Relaxed structures from a DFT study of these cases:
- the reaction C4H12NSi* + H2O → C4H13NOSi + H* at a full inhibitor layer of bis(dimethylamino)dimethylsilane (bound by SiMe2(NMe2)2 + H* → SiC4H12N* + C2H7N; 1.8 per nm²) on amorphous Al2O3 with 7.2 OH per nm²
- the reaction C4H12NOSi* + H2O → C4H13NOSi + OH* at a full inhibitor layer of bis(dimethylamino)dimethylsilane (bound by SiMe2(NMe2)2 + H* → SiC4H12N* + C2H7N; 1.8 per nm²) on amorphous Al2O3 with 7.2 OH per nm²
- H2O adsorbed on a full inhibitor layer of bis(dimethylamino)dimethylsilane (bound by SiMe2(NMe2)2 + H* → SiC4H12N* + C2H7N; 1.8 per nm²) on amorphous Al2O3 with 7.2 OH per nm²

They can include metastable forms and reference structures, such as a clean host or a free molecule. Learned potentials proposed many of the starting structures, and made any amorphous part.

A slab (Al36C8H38N2O62Si2), relaxed in r2SCAN+rVV10 with the first 52 atoms held:
148
Lattice="10.3634 0 0 -0.0736 10.699 0 0 0 30" pbc="T T F"
H 0.559 4.656 6
H 9.607 0.713 6.199
H 5.632 10.403 6.731
O 0.467 5.129 6.829
O 9.748 10.666 6.761
H 9.216 6.821 7.071
O 5.081 10.394 7.52
H 5.85 3.325 7.611
H 1.074 0.032 7.696
O 8.667 6.339 7.703
O 9.895 2.857 7.856
O 7.309 9.059 7.923
O 7.394 1.112 8.008
O 5.21 2.731 8.013
O 2.407 3.369 8.13
Al 9.449 4.684 8.081
Al 1.776 5.05 8.104
O 2.843 6.349 8.106
Al 8.641 10.293 8.097
O 1.708 0.529 8.281
Al 1.059 2.227 8.485
Al 5.694 1.061 8.626
O 7.882 4.029 8.639
O 9.609 8.793 8.656
Al 8.473 2.212 8.85
Al 5.698 9.097 8.78
Al 8.071 7.672 8.858
O 3.776 9.044 9.201
Al 3.864 3.176 9.336
O 0.419 4.942 9.326
O 9.387 0.712 9.424
Al 3.141 7.388 9.432
O 4.031 1.361 9.509
O 6.329 7.542 9.528
Al 2.936 10.63 9.5
O 5.972 10.427 9.972
Al 6.879 4.149 10.114
O 0.801 2.328 10.245
O 5.134 4.168 10.174
Al 10.305 8.272 10.16
O 1.593 7.613 10.329
O 9.011 7.104 10.36
O 7.605 2.534 10.503
O 2.728 4.054 10.619
Al 0.226 0.58 10.739
O 4.096 6.629 10.674
Al 0.954 4.024 10.781
O 1.936 10.629 10.955
O 7.274 5.504 11.122
Al 5.875 6.843 11.183
O 9.971 9.604 11.252
Al 4.009 4.947 11.604
Al 5.898 10.123 11.639
Al 8.889 5.938 11.693
O 10.047 4.555 11.945
Al 8.054 1.807 12.1
Al 1.985 7.268 12.08
O 6.376 8.452 12.196
O 9.777 1.304 12.252
O 4.394 10.52 12.493
O 6.89 0.558 12.584
O 2.47 5.649 12.567
O 5.233 5.977 12.618
O 0.264 7.43 12.662
Al 2.556 10.405 12.665
O 4.516 3.573 12.764
Al 10.093 9.143 12.897
O 2.735 8.528 13.061
O 2.33 1.446 13.22
O 7.652 3.119 13.199
O 8.597 5.927 13.506
O 0.904 10.205 13.55
Al 0.479 1.189 13.832
Al 3.479 2.589 13.818
Al 6.01 3.338 13.766
Al 9.645 4.358 13.79
Al 7.057 8.519 13.878
O 8.807 8.612 13.944
Al 5.34 0.238 14.025
O 0.274 2.935 14.318
Al 2.253 5.354 14.307
Al 5.114 6.151 14.317
Al 9.944 7.043 14.433
O 5.068 1.913 14.488
O 0.529 5.513 14.529
H 1.194 3.269 14.653
O 2.63 3.747 14.8
O 6.474 7.157 14.813
O 6.593 9.998 14.808
O 9.295 0.948 14.898
O 6.037 4.724 14.896
O 3.478 6.578 14.873
Al 2.825 8.334 14.923
O 3.886 9.957 14.904
Al 7.622 5.642 15.087
O 0.95 8.055 15.187
O 8.631 4.155 15.361
Al 7.994 10.676 15.684
O 1.511 1.039 15.763
Al 9.051 2.507 15.82
O 8.843 6.75 15.937
H 3.901 10.095 15.864
H 1.532 0.11 16.019
H 0.735 8.325 16.1
H 8.531 7.605 16.304
H 0.977 1.52 16.456
O 7.569 1.553 16.511
O 2.971 8.554 16.708
O 8.475 9.42 16.78
H 4.463 1.265 16.931
H 1.03 5.91 17.094
O 10.184 2.496 17.172
H 9.365 9.406 17.154
H 5.174 5.065 17.349
H 0.251 3.335 17.36
H 4.385 3.496 17.385
H 2.731 5.506 17.359
H 5.216 10.532 17.594
C 5.079 0.897 17.755
C 1.877 6.046 17.773
Si 6.675 1.839 17.909
C 5.073 4.14 17.932
H 7.503 5.285 17.985
Si 2.309 7.852 18
N 6.364 3.508 18.111
H 1.792 10.544 18.224
N 0.768 8.697 18.269
C 7.359 4.416 18.645
H 0.062 10.684 18.573
H 4.493 0.975 18.675
H 8.327 3.922 18.744
H 1.624 5.58 18.73
H 9.904 7.031 18.669
C 0.955 10.074 18.746
H 4.615 4.406 18.896
C 10.145 8.002 19.102
H 7.855 0.105 19.176
H 9.218 8.581 19.152
C 7.712 1.181 19.305
H 8.701 1.643 19.316
H 4.353 7.472 19.318
C 3.442 8.057 19.468
H 7.068 4.806 19.631
H 3.742 9.099 19.598
H 1.174 10.108 19.824
H 0.134 7.853 20.134
H 7.236 1.351 20.273
H 2.98 7.717 20.398

A slab (Al36C8H38N2O62Si2), relaxed in r2SCAN+rVV10 with the first 52 atoms held:
148
Lattice="10.3634 0 0 -0.0736 10.699 0 0 0 30" pbc="T T F"
H 0.559 4.656 6
H 9.607 0.713 6.199
H 5.632 10.403 6.731
O 0.467 5.129 6.829
O 9.748 10.666 6.761
H 9.216 6.821 7.071
O 5.081 10.394 7.52
H 5.85 3.325 7.611
H 1.074 0.032 7.696
O 8.667 6.339 7.703
O 9.895 2.857 7.856
O 7.309 9.059 7.923
O 7.394 1.112 8.008
O 5.21 2.731 8.013
O 2.407 3.369 8.13
Al 9.449 4.684 8.081
Al 1.776 5.05 8.104
O 2.843 6.349 8.106
Al 8.641 10.293 8.097
O 1.708 0.529 8.281
Al 1.059 2.227 8.485
Al 5.694 1.061 8.626
O 7.882 4.029 8.639
O 9.609 8.793 8.656
Al 8.473 2.212 8.85
Al 5.698 9.097 8.78
Al 8.071 7.672 8.858
O 3.776 9.044 9.201
Al 3.864 3.176 9.336
O 0.419 4.942 9.326
O 9.387 0.712 9.424
Al 3.141 7.388 9.432
O 4.031 1.361 9.509
O 6.329 7.542 9.528
Al 2.936 10.63 9.5
O 5.972 10.427 9.972
Al 6.879 4.149 10.114
O 0.801 2.328 10.245
O 5.134 4.168 10.174
Al 10.305 8.272 10.16
O 1.593 7.613 10.329
O 9.011 7.104 10.36
O 7.605 2.534 10.503
O 2.728 4.054 10.619
Al 0.226 0.58 10.739
O 4.096 6.629 10.674
Al 0.954 4.024 10.781
O 1.936 10.629 10.955
O 7.274 5.504 11.122
Al 5.875 6.843 11.183
O 9.971 9.604 11.252
Al 4.009 4.947 11.604
Al 5.895 10.126 11.643
Al 8.89 5.939 11.696
O 10.044 4.553 11.941
Al 8.06 1.804 12.1
Al 1.986 7.263 12.084
O 6.376 8.454 12.198
O 9.778 1.298 12.254
O 4.391 10.512 12.507
O 6.884 0.565 12.586
O 2.469 5.639 12.566
O 5.232 5.977 12.619
O 4.537 3.565 12.741
O 0.263 7.417 12.664
Al 2.547 10.389 12.664
Al 10.082 9.126 12.891
O 2.738 8.522 13.071
O 7.671 3.128 13.194
O 2.352 1.412 13.285
O 8.594 5.922 13.509
O 0.894 10.189 13.519
Al 3.499 2.598 13.789
Al 6.026 3.34 13.758
Al 9.629 4.344 13.783
Al 0.461 1.155 13.863
Al 7.055 8.516 13.882
O 8.804 8.602 13.947
Al 5.339 0.238 14.034
O 0.268 2.922 14.301
Al 2.251 5.34 14.308
Al 5.11 6.15 14.318
Al 9.951 7.034 14.447
O 5.077 1.92 14.484
O 0.526 5.496 14.529
H 1.174 3.251 14.641
O 2.651 3.734 14.794
O 6.469 7.155 14.817
O 6.59 9.996 14.816
O 9.257 0.961 14.892
O 6.037 4.721 14.891
O 3.471 6.566 14.865
Al 2.813 8.327 14.937
O 3.89 9.97 14.946
Al 7.62 5.643 15.088
O 0.957 8.044 15.204
O 8.623 4.151 15.366
Al 7.987 10.673 15.699
H 2.29 0.83 15.824
O 1.331 0.885 15.766
Al 9.036 2.507 15.834
O 8.841 6.742 15.943
H 3.997 9.97 15.912
H 0.741 8.372 16.1
H 8.537 7.599 16.314
H 0.973 1.502 16.462
O 7.57 1.546 16.546
O 3.043 8.489 16.716
O 8.484 9.414 16.782
H 4.527 1.393 16.903
H 1.096 5.846 17.07
H 9.386 9.415 17.127
O 10.195 2.51 17.165
H 0.239 3.363 17.343
H 4.543 3.652 17.413
H 5.414 5.177 17.438
H 2.796 5.449 17.359
H 5.129 10.634 17.669
C 5.058 1.015 17.78
C 1.932 5.983 17.763
Si 6.71 1.855 17.958
C 5.25 4.244 17.993
Si 2.348 7.793 17.994
H 7.757 5.233 18.124
N 6.498 3.536 18.19
N 0.799 8.627 18.24
H 1.784 10.485 18.159
H 9.95 6.951 18.641
H 0.068 10.6 18.553
H 4.431 1.173 18.661
H 1.667 5.514 18.715
C 0.974 10.006 18.711
C 7.53 4.373 18.771
H 8.457 3.813 18.901
H 4.78 4.513 18.951
C 10.176 7.928 19.068
H 9.243 8.497 19.105
H 7.803 0.03 19.175
C 7.714 1.109 19.333
H 8.726 1.519 19.349
H 4.375 7.432 19.349
C 3.454 8.006 19.483
H 3.739 9.051 19.621
H 7.225 4.77 19.75
H 1.213 10.046 19.785
H 0.157 7.791 20.106
H 7.253 1.279 20.308
H 2.98 7.66 20.405

A slab (Al36C8H36N2O61Si2), relaxed in r2SCAN+rVV10 with the first 52 atoms held:
145
Lattice="10.3634 0 0 -0.0736 10.699 0 0 0 30" pbc="T T F"
H 0.559 4.656 6
H 9.607 0.713 6.199
H 5.632 10.403 6.731
O 0.467 5.129 6.829
O 9.748 10.666 6.761
H 9.216 6.821 7.071
O 5.081 10.394 7.52
H 5.85 3.325 7.611
H 1.074 0.032 7.696
O 8.667 6.339 7.703
O 9.895 2.857 7.856
O 7.309 9.059 7.923
O 7.394 1.112 8.008
O 5.21 2.731 8.013
O 2.407 3.369 8.13
Al 9.449 4.684 8.081
Al 1.776 5.05 8.104
O 2.843 6.349 8.106
Al 8.641 10.293 8.097
O 1.708 0.529 8.281
Al 1.059 2.227 8.485
Al 5.694 1.061 8.626
O 7.882 4.029 8.639
O 9.609 8.793 8.656
Al 8.473 2.212 8.85
Al 5.698 9.097 8.78
Al 8.071 7.672 8.858
O 3.776 9.044 9.201
Al 3.864 3.176 9.336
O 0.419 4.942 9.326
O 9.387 0.712 9.424
Al 3.141 7.388 9.432
O 4.031 1.361 9.509
O 6.329 7.542 9.528
Al 2.936 10.63 9.5
O 5.972 10.427 9.972
Al 6.879 4.149 10.114
O 0.801 2.328 10.245
O 5.134 4.168 10.174
Al 10.305 8.272 10.16
O 1.593 7.613 10.329
O 9.011 7.104 10.36
O 7.605 2.534 10.503
O 2.728 4.054 10.619
Al 0.226 0.58 10.739
O 4.096 6.629 10.674
Al 0.954 4.024 10.781
O 1.936 10.629 10.955
O 7.274 5.504 11.122
Al 5.875 6.843 11.183
O 9.971 9.604 11.252
Al 4.009 4.947 11.604
Al 5.881 10.118 11.642
Al 8.892 5.934 11.702
O 10.054 4.545 11.951
Al 8.01 1.813 12.087
Al 1.991 7.263 12.083
O 9.739 1.325 12.213
O 6.366 8.453 12.204
O 4.384 10.535 12.505
O 6.882 0.548 12.579
O 2.475 5.642 12.568
O 5.235 5.97 12.617
O 0.272 7.415 12.659
Al 2.549 10.395 12.688
O 4.51 3.565 12.762
Al 10.099 9.117 12.894
O 2.723 8.535 13.068
O 7.625 3.117 13.177
O 2.311 1.422 13.334
O 8.614 5.918 13.512
O 0.872 10.228 13.535
Al 0.393 1.207 13.714
Al 3.495 2.588 13.829
Al 6.008 3.34 13.774
Al 9.676 4.358 13.808
Al 7.067 8.523 13.889
O 8.816 8.598 13.939
Al 5.356 0.236 14.04
O 0.316 2.92 14.323
Al 2.271 5.351 14.315
Al 5.132 6.154 14.319
O 5.074 1.913 14.494
O 0.55 5.512 14.538
Al 9.958 7.039 14.456
H 1.25 3.248 14.648
O 2.642 3.739 14.813
O 6.49 7.154 14.811
O 6.634 10.018 14.81
O 9.403 0.938 14.945
O 6.045 4.723 14.899
O 3.491 6.572 14.859
Al 2.834 8.328 14.939
O 3.91 9.954 14.914
Al 7.64 5.62 15.093
O 0.966 8.062 15.193
O 8.65 4.123 15.335
Al 8.053 10.674 15.699
Al 9.151 2.512 15.894
O 8.853 6.732 15.942
H 3.939 10.042 15.882
H 0.746 8.373 16.097
H 8.541 7.585 16.317
O 7.648 1.541 16.529
O 3.06 8.501 16.704
O 8.501 9.379 16.758
H 4.564 1.24 16.919
H 9.395 9.345 17.125
H 0.989 5.969 17.212
O 10.163 2.584 17.29
H 0.43 3.303 17.362
H 4.428 3.464 17.407
H 5.184 5.051 17.376
H 2.691 5.542 17.454
H 5.305 10.518 17.616
H 1.707 10.636 17.551
C 5.161 0.883 17.761
Si 6.749 1.839 17.925
C 5.114 4.116 17.947
C 1.854 6.11 17.869
H 7.499 5.324 18.008
Si 2.328 7.915 18.013
N 6.421 3.509 18.092
H 0.157 0.129 18.205
N 0.809 8.826 18.156
C 1.019 10.273 18.317
C 7.404 4.426 18.638
H 4.553 0.97 18.665
H 8.39 3.962 18.684
H 1.614 5.674 18.842
H 4.668 4.361 18.923
H 10.031 7.268 19
H 7.926 0.128 19.224
C 10.261 8.318 19.188
H 9.319 8.873 19.174
C 7.786 1.207 19.33
H 8.775 1.669 19.323
H 1.432 10.528 19.304
H 4.327 7.588 19.408
C 3.414 8.183 19.505
H 7.125 4.769 19.645
H 3.716 9.229 19.593
H 0.319 8.412 20.2
H 7.313 1.398 20.296
H 2.926 7.889 20.437

A slab (Al36C4H25NO61Si), relaxed in r2SCAN+rVV10 with the first 52 atoms held:
128
Lattice="10.3634 0 0 -0.0736 10.699 0 0 0 30" pbc="T T F"
H 0.559 4.656 6
H 9.607 0.713 6.199
H 5.632 10.403 6.731
O 0.467 5.129 6.829
O 9.748 10.666 6.761
H 9.216 6.821 7.071
O 5.081 10.394 7.52
H 5.85 3.325 7.611
H 1.074 0.032 7.696
O 8.667 6.339 7.703
O 9.895 2.857 7.856
O 7.309 9.059 7.923
O 7.394 1.112 8.008
O 5.21 2.731 8.013
O 2.407 3.369 8.13
Al 9.449 4.684 8.081
Al 1.776 5.05 8.104
O 2.843 6.349 8.106
Al 8.641 10.293 8.097
O 1.708 0.529 8.281
Al 1.059 2.227 8.485
Al 5.694 1.061 8.626
O 7.882 4.029 8.639
O 9.609 8.793 8.656
Al 8.473 2.212 8.85
Al 5.698 9.097 8.78
Al 8.071 7.672 8.858
O 3.776 9.044 9.201
Al 3.864 3.176 9.336
O 0.419 4.942 9.326
O 9.387 0.712 9.424
Al 3.141 7.388 9.432
O 4.031 1.361 9.509
O 6.329 7.542 9.528
Al 2.936 10.63 9.5
O 5.972 10.427 9.972
Al 6.879 4.149 10.114
O 0.801 2.328 10.245
O 5.134 4.168 10.174
Al 10.305 8.272 10.16
O 1.593 7.613 10.329
O 9.011 7.104 10.36
O 7.605 2.534 10.503
O 2.728 4.054 10.619
Al 0.226 0.58 10.739
O 4.096 6.629 10.674
Al 0.954 4.024 10.781
O 1.936 10.629 10.955
O 7.274 5.504 11.122
Al 5.875 6.843 11.183
O 9.971 9.604 11.252
Al 4.009 4.947 11.604
Al 5.884 10.119 11.641
Al 8.892 5.935 11.704
O 10.054 4.546 11.952
Al 8.012 1.814 12.087
Al 1.989 7.264 12.082
O 9.741 1.326 12.21
O 6.371 8.452 12.201
O 4.386 10.536 12.499
O 6.883 0.55 12.579
O 2.477 5.647 12.57
O 5.234 5.974 12.618
O 0.267 7.416 12.66
Al 2.552 10.395 12.689
O 4.512 3.568 12.766
Al 10.096 9.119 12.897
O 2.731 8.533 13.061
O 7.63 3.119 13.177
O 2.311 1.423 13.329
O 8.612 5.921 13.516
O 0.874 10.226 13.536
Al 0.393 1.205 13.71
Al 3.495 2.587 13.83
Al 6.011 3.338 13.777
Al 9.67 4.354 13.808
Al 7.068 8.517 13.884
Al 5.353 0.234 14.039
O 8.819 8.608 13.96
O 0.31 2.914 14.329
Al 2.27 5.35 14.314
Al 5.135 6.15 14.32
O 5.075 1.913 14.494
O 0.549 5.504 14.535
Al 9.958 7.032 14.457
H 1.248 3.247 14.646
O 2.633 3.736 14.808
O 6.492 7.153 14.816
O 6.634 10.01 14.8
O 9.386 0.935 14.924
O 6.048 4.723 14.9
O 3.496 6.564 14.877
Al 2.851 8.331 14.931
O 3.906 9.966 14.903
Al 7.642 5.621 15.108
O 0.986 8.037 15.17
O 8.649 4.122 15.337
Al 8.041 10.681 15.689
Al 9.151 2.505 15.88
O 8.864 6.734 15.944
H 3.938 10.029 15.875
H 0.838 8.357 16.069
H 8.577 7.579 16.347
O 7.635 1.548 16.512
O 3.014 8.599 16.691
O 8.487 9.416 16.798
H 4.544 1.007 16.95
H 4.685 4.692 17.113
O 10.144 2.541 17.288
H 3.037 7.846 17.279
H 0.47 3.201 17.359
H 4.126 3.082 17.545
H 6.965 5.358 17.577
H 8.99 9.654 17.579
H 5.454 10.361 17.568
C 5.211 0.693 17.755
Si 6.683 1.818 17.878
N 6.161 3.446 17.946
C 4.785 3.89 17.855
H 8.106 4.191 18.269
C 7.065 4.519 18.289
H 4.63 0.688 18.68
H 4.426 4.276 18.82
H 7.966 0.314 19.346
C 7.764 1.389 19.328
H 8.725 1.903 19.263
H 6.849 4.942 19.28
H 7.281 1.649 20.272

A slab (Al36C8H38N2O62Si2), relaxed in r2SCAN+rVV10 with the first 52 atoms held:
148
Lattice="10.3634 0 0 -0.0736 10.699 0 0 0 30" pbc="T T F"
H 0.559 4.656 6
H 9.607 0.713 6.199
H 5.632 10.403 6.731
O 0.467 5.129 6.829
O 9.748 10.666 6.761
H 9.216 6.821 7.071
O 5.081 10.394 7.52
H 5.85 3.325 7.611
H 1.074 0.032 7.696
O 8.667 6.339 7.703
O 9.895 2.857 7.856
O 7.309 9.059 7.923
O 7.394 1.112 8.008
O 5.21 2.731 8.013
O 2.407 3.369 8.13
Al 9.449 4.684 8.081
Al 1.776 5.05 8.104
O 2.843 6.349 8.106
Al 8.641 10.293 8.097
O 1.708 0.529 8.281
Al 1.059 2.227 8.485
Al 5.694 1.061 8.626
O 7.882 4.029 8.639
O 9.609 8.793 8.656
Al 8.473 2.212 8.85
Al 5.698 9.097 8.78
Al 8.071 7.672 8.858
O 3.776 9.044 9.201
Al 3.864 3.176 9.336
O 0.419 4.942 9.326
O 9.387 0.712 9.424
Al 3.141 7.388 9.432
O 4.031 1.361 9.509
O 6.329 7.542 9.528
Al 2.936 10.63 9.5
O 5.972 10.427 9.972
Al 6.879 4.149 10.114
O 0.801 2.328 10.245
O 5.134 4.168 10.174
Al 10.305 8.272 10.16
O 1.593 7.613 10.329
O 9.011 7.104 10.36
O 7.605 2.534 10.503
O 2.728 4.054 10.619
Al 0.226 0.58 10.739
O 4.096 6.629 10.674
Al 0.954 4.024 10.781
O 1.936 10.629 10.955
O 7.274 5.504 11.122
Al 5.875 6.843 11.183
O 9.971 9.604 11.252
Al 4.009 4.947 11.604
Al 5.883 10.122 11.642
Al 8.89 5.934 11.706
O 10.054 4.546 11.953
Al 8.013 1.815 12.085
Al 1.991 7.266 12.089
O 9.741 1.322 12.216
O 6.372 8.45 12.195
O 4.377 10.52 12.505
O 6.884 0.558 12.56
O 2.474 5.642 12.566
O 5.241 5.971 12.614
O 0.273 7.423 12.675
Al 2.54 10.386 12.694
O 4.511 3.572 12.768
Al 10.088 9.121 12.895
O 2.727 8.528 13.084
O 7.631 3.117 13.181
O 2.305 1.418 13.33
O 8.613 5.925 13.518
O 0.869 10.218 13.54
Al 0.383 1.193 13.723
Al 3.485 2.59 13.822
Al 6.012 3.334 13.777
Al 9.676 4.356 13.809
Al 7.07 8.533 13.87
Al 5.308 0.234 14.043
O 8.817 8.616 13.963
O 0.301 2.904 14.334
Al 2.272 5.345 14.313
Al 5.133 6.139 14.311
O 5.06 1.914 14.492
O 0.553 5.506 14.536
Al 9.986 7.049 14.479
H 1.238 3.235 14.657
O 2.628 3.73 14.809
O 6.482 7.167 14.815
O 6.587 10.02 14.766
O 6.059 4.726 14.897
O 3.499 6.557 14.854
O 3.837 9.985 14.933
O 9.388 0.904 14.954
Al 2.826 8.314 14.965
Al 7.66 5.612 15.102
O 8.662 4.123 15.341
O 0.99 8.049 15.253
Al 7.998 10.683 15.693
Al 9.156 2.5 15.889
O 8.863 6.738 15.945
H 3.849 10.142 15.89
H 0.77 8.264 16.219
H 8.607 7.6 16.345
O 7.624 1.568 16.503
H 6.121 7.79 16.514
O 3.185 8.408 16.741
O 8.283 9.384 16.806
H 4.561 1.4 16.937
H 1.214 5.763 17.119
O 10.177 2.548 17.277
H 4.942 8.291 17.316
H 7.465 9.111 17.26
H 0.444 3.263 17.366
H 4.575 3.656 17.385
H 2.925 5.418 17.425
O 5.895 8.091 17.41
H 5.383 5.219 17.516
H 1.603 10.443 17.45
H 5.245 10.644 17.636
C 5.143 1.017 17.779
C 2.044 5.935 17.813
Si 6.78 1.891 17.932
H 10.254 10.441 17.89
C 5.265 4.238 17.995
Si 2.391 7.762 18.007
N 0.825 8.557 17.994
N 6.548 3.576 18.119
C 0.865 10.017 18.134
H 7.669 5.362 18.18
H 4.545 1.132 18.686
C 7.553 4.423 18.739
H 10.063 6.913 18.686
H 9.222 8.467 18.716
H 8.524 3.926 18.751
H 1.784 5.47 18.768
C 10.182 7.979 18.887
H 4.798 4.417 18.976
H 7.882 0.105 19.214
H 1.125 10.33 19.156
C 7.811 1.191 19.307
H 8.828 1.588 19.267
H 4.284 7.523 19.582
C 3.355 8.097 19.565
H 3.62 9.154 19.646
H 7.28 4.694 19.769
H 0.085 8.109 19.947
H 7.379 1.423 20.284
H 2.778 7.827 20.453

A slab (Al36C8H38N2O62Si2), relaxed in r2SCAN+rVV10 with the first 52 atoms held:
148
Lattice="10.3634 0 0 -0.0736 10.699 0 0 0 30" pbc="T T F"
H 0.559 4.656 6
H 9.607 0.713 6.199
H 5.632 10.403 6.731
O 0.467 5.129 6.829
O 9.748 10.666 6.761
H 9.216 6.821 7.071
O 5.081 10.394 7.52
H 5.85 3.325 7.611
H 1.074 0.032 7.696
O 8.667 6.339 7.703
O 9.895 2.857 7.856
O 7.309 9.059 7.923
O 7.394 1.112 8.008
O 5.21 2.731 8.013
O 2.407 3.369 8.13
Al 9.449 4.684 8.081
Al 1.776 5.05 8.104
O 2.843 6.349 8.106
Al 8.641 10.293 8.097
O 1.708 0.529 8.281
Al 1.059 2.227 8.485
Al 5.694 1.061 8.626
O 7.882 4.029 8.639
O 9.609 8.793 8.656
Al 8.473 2.212 8.85
Al 5.698 9.097 8.78
Al 8.071 7.672 8.858
O 3.776 9.044 9.201
Al 3.864 3.176 9.336
O 0.419 4.942 9.326
O 9.387 0.712 9.424
Al 3.141 7.388 9.432
O 4.031 1.361 9.509
O 6.329 7.542 9.528
Al 2.936 10.63 9.5
O 5.972 10.427 9.972
Al 6.879 4.149 10.114
O 0.801 2.328 10.245
O 5.134 4.168 10.174
Al 10.305 8.272 10.16
O 1.593 7.613 10.329
O 9.011 7.104 10.36
O 7.605 2.534 10.503
O 2.728 4.054 10.619
Al 0.226 0.58 10.739
O 4.096 6.629 10.674
Al 0.954 4.024 10.781
O 1.936 10.629 10.955
O 7.274 5.504 11.122
Al 5.875 6.843 11.183
O 9.971 9.604 11.252
Al 4.009 4.947 11.604
Al 5.882 10.119 11.641
Al 8.89 5.932 11.702
O 10.058 4.549 11.952
Al 8.009 1.813 12.087
Al 1.996 7.267 12.087
O 9.739 1.325 12.212
O 6.37 8.454 12.197
O 4.383 10.529 12.506
O 6.886 0.544 12.58
O 2.477 5.644 12.568
O 5.236 5.969 12.614
O 0.281 7.427 12.672
Al 2.546 10.394 12.691
O 4.51 3.566 12.761
Al 10.098 9.124 12.895
O 2.729 8.536 13.079
O 7.622 3.113 13.177
O 2.31 1.424 13.328
O 8.623 5.925 13.512
O 0.871 10.231 13.54
Al 0.392 1.211 13.712
Al 3.492 2.591 13.825
Al 6.008 3.341 13.773
Al 9.688 4.369 13.811
Al 7.073 8.525 13.876
Al 5.339 0.236 14.04
O 8.821 8.613 13.951
O 0.318 2.922 14.322
Al 2.28 5.351 14.315
Al 5.14 6.151 14.317
O 5.069 1.914 14.491
O 0.561 5.519 14.542
Al 9.975 7.049 14.463
H 1.253 3.249 14.649
O 2.642 3.738 14.813
O 6.501 7.155 14.791
O 6.611 10.012 14.806
O 9.395 0.94 14.941
O 6.05 4.723 14.896
O 3.501 6.57 14.857
O 3.875 9.976 14.926
Al 2.842 8.323 14.956
Al 7.643 5.622 15.098
O 0.985 8.067 15.225
O 8.659 4.13 15.332
Al 8.096 0.004 15.678
Al 9.148 2.518 15.891
O 8.865 6.728 15.941
H 3.893 10.109 15.888
H 0.761 8.349 16.147
H 8.532 7.567 16.317
O 7.63 1.56 16.512
O 3.144 8.449 16.73
O 8.414 9.397 16.758
H 4.549 1.347 16.902
H 1.065 5.906 17.15
H 9.299 9.35 17.143
O 10.168 2.556 17.28
H 4.537 3.638 17.302
H 5.291 8.153 17.276
H 0.43 3.276 17.379
H 6.793 8.484 17.425
H 5.32 5.207 17.502
H 2.758 5.493 17.472
H 1.719 10.587 17.554
H 5.228 10.612 17.659
C 5.123 0.99 17.759
C 1.898 6.055 17.845
O 6.076 7.953 17.804
Si 6.748 1.885 17.92
C 5.201 4.212 17.949
Si 2.35 7.861 18.016
N 6.494 3.567 18.088
N 0.807 8.757 18.078
H 0.147 0.06 18.155
H 7.576 5.375 18.181
C 1.006 10.201 18.284
H 4.513 1.13 18.655
H 8.458 3.947 18.743
C 7.478 4.427 18.727
H 1.615 5.619 18.807
H 9.98 7.185 18.832
H 4.706 4.355 18.921
C 10.236 8.216 19.078
H 9.308 8.795 19.094
H 7.82 0.108 19.224
C 7.764 1.196 19.313
H 8.782 1.589 19.285
H 1.384 10.43 19.291
H 4.243 7.549 19.557
C 3.332 8.151 19.567
H 3.644 9.194 19.654
H 7.192 4.681 19.758
H 0.287 8.247 20.096
H 7.323 1.433 20.284
H 2.761 7.889 20.461
